Relaxed structures from a DFT study of the reaction SiH4* → SiH3* + H* on Ni/Si-terminated NiSi(111) precovered with 1.9 (Cp) per nm²

They can include metastable forms and reference structures, such as a clean host or a free molecule. Learned potentials proposed many of the starting structures, and made any amorphous part.

A slab (C15H15Ni56Si64), relaxed in rev-vdW-DF2 with the first 68 atoms held:
150
Lattice="12.7812 0 0 -2.3901 12.0786 0 0 0 25" pbc="T T F"
Si 12.391 1.375 6
Si 5.402 4.395 6
Si 11.195 7.415 6
Si 4.207 10.434 6
Ni 7.761 0.351 6.214
Ni 0.773 3.371 6.214
Ni 6.566 6.391 6.214
Ni -0.422 9.41 6.214
Si 2.795 2.331 6.349
Si 8.588 5.351 6.349
Si 1.6 8.37 6.349
Si 7.393 11.39 6.349
Si 8.068 2.721 6.425
Si 1.08 5.741 6.425
Si 6.873 8.76 6.425
Si -0.115 11.78 6.425
Ni 10.09 1.681 6.56
Ni 3.102 4.701 6.56
Ni 8.895 7.721 6.56
Ni 1.907 10.74 6.56
Si 5.46 0.657 6.774
Si 11.253 3.677 6.774
Si 4.265 6.697 6.774
Si 10.058 9.716 6.774
Ni 4.741 2.824 7.511
Ni 10.534 5.844 7.511
Ni 3.546 8.863 7.511
Ni 9.339 11.883 7.511
Ni 1.213 1.257 7.78
Ni 7.007 4.277 7.78
Ni 0.018 7.296 7.78
Ni 5.811 10.316 7.78
Si 7.483 0.404 8.517
Si 0.494 3.424 8.517
Si 6.288 6.443 8.517
Si -0.701 9.463 8.517
Ni 8.646 2.4 8.731
Ni 1.658 5.42 8.731
Ni 7.451 8.439 8.731
Ni 0.463 11.459 8.731
Si 10.668 1.36 8.866
Si 3.16 1.75 8.942
Si 3.68 4.379 8.866
Si 8.953 4.77 8.942
Si 9.473 7.399 8.866
Si 1.965 7.789 8.942
Si 2.485 10.419 8.866
Si 7.758 10.809 8.942
Ni 5.182 0.71 9.077
Ni 10.975 3.73 9.077
Ni 3.987 6.749 9.077
Ni 9.78 9.769 9.077
Si 6.345 2.706 9.291
Si -0.643 5.725 9.291
Si 5.15 8.745 9.291
Si -1.838 11.765 9.291
Ni -0.167 1.853 10.028
Ni 5.627 4.873 10.028
Ni -1.362 7.892 10.028
Ni 4.432 10.912 10.028
Ni 9.087 0.286 10.296
Ni 2.099 3.305 10.296
Ni 7.892 6.325 10.296
Ni 0.903 9.345 10.296
Si 8.368 2.453 11.033
Si 1.38 5.472 11.033
Si 7.173 8.492 11.033
Si 0.185 11.512 11.033
Ni 2.538 7.493 11.247
Ni 8.339 10.486 11.227
Ni 3.731 1.453 11.275
Ni 9.528 4.475 11.262
Si 5.766 0.375 11.399
Si 11.522 3.392 11.389
Si 4.043 3.824 11.393
Si 4.568 6.455 11.375
Si 9.857 6.8 11.421
Si 10.353 9.44 11.38
Si 11.037 0.746 11.458
Si 2.869 9.829 11.494
Ni 6.054 2.73 11.55
Ni -0.902 5.739 11.565
Ni 4.899 8.789 11.603
Ni -2.1 11.775 11.561
Si 1.441 1.721 11.819
Si 7.257 4.72 11.843
Si 0.27 7.761 11.821
Si 6.053 10.799 11.776
Ni 7.702 0.887 12.537
Ni 0.646 3.907 12.612
Ni 6.469 6.915 12.613
Ni -0.524 9.948 12.614
Ni 9.932 2.276 12.822
Ni 2.947 5.395 12.763
Ni 8.742 8.347 12.768
Ni 1.786 11.443 12.803
Si 3.387 1.391 13.65
Ni 4.513 3.429 13.579
Ni 10.419 6.39 13.627
Si 2.263 7.464 13.641
Si 8.025 10.379 13.631
Ni 11.629 0.347 13.668
Si 9.225 4.361 13.657
Ni 3.457 9.503 13.735
Si 6.464 2.334 13.907
Si 11.814 2.723 13.934
Si 4.859 5.741 13.914
Si 10.631 8.751 13.925
Ni -0.072 7.759 14.047
Ni 5.695 10.789 13.961
Si 3.726 11.902 14.028
Ni 1.099 1.715 14.067
Ni 6.887 4.601 14.085
Si -0.196 5.526 14.05
Si 5.654 8.567 14.096
Si -1.374 11.555 14.055
Si 9.401 0.525 14.229
Si 2.353 3.755 14.19
Si 8.199 6.661 14.184
Si 1.217 9.77 14.197
C 5.036 6.355 15.736
C 10.827 9.389 15.741
C 12.008 3.354 15.75
C 0.15 4.604 15.761
C 5.999 7.576 15.762
C -1.015 10.631 15.756
C 1.603 4.049 15.928
C 7.432 6.968 15.915
C 0.432 10.066 15.924
C 0.104 2.214 16.199
C 5.872 5.187 16.194
C -1.081 8.241 16.18
C 1.417 2.596 16.293
H 11.062 3.469 16.299
C 7.196 5.524 16.288
H 4.088 6.508 16.272
C 0.234 8.615 16.28
H 9.89 9.517 16.302
H 12.487 1.243 16.494
H 5.449 4.224 16.48
H 11.298 7.268 16.464
H 2.226 4.626 16.627
H -0.095 5.275 16.603
H 8.075 7.523 16.614
H 5.779 8.243 16.613
H 1.061 10.635 16.625
H -1.256 11.301 16.6
H 2.227 1.969 16.669
H 7.981 4.87 16.67
H 1.039 7.98 16.655
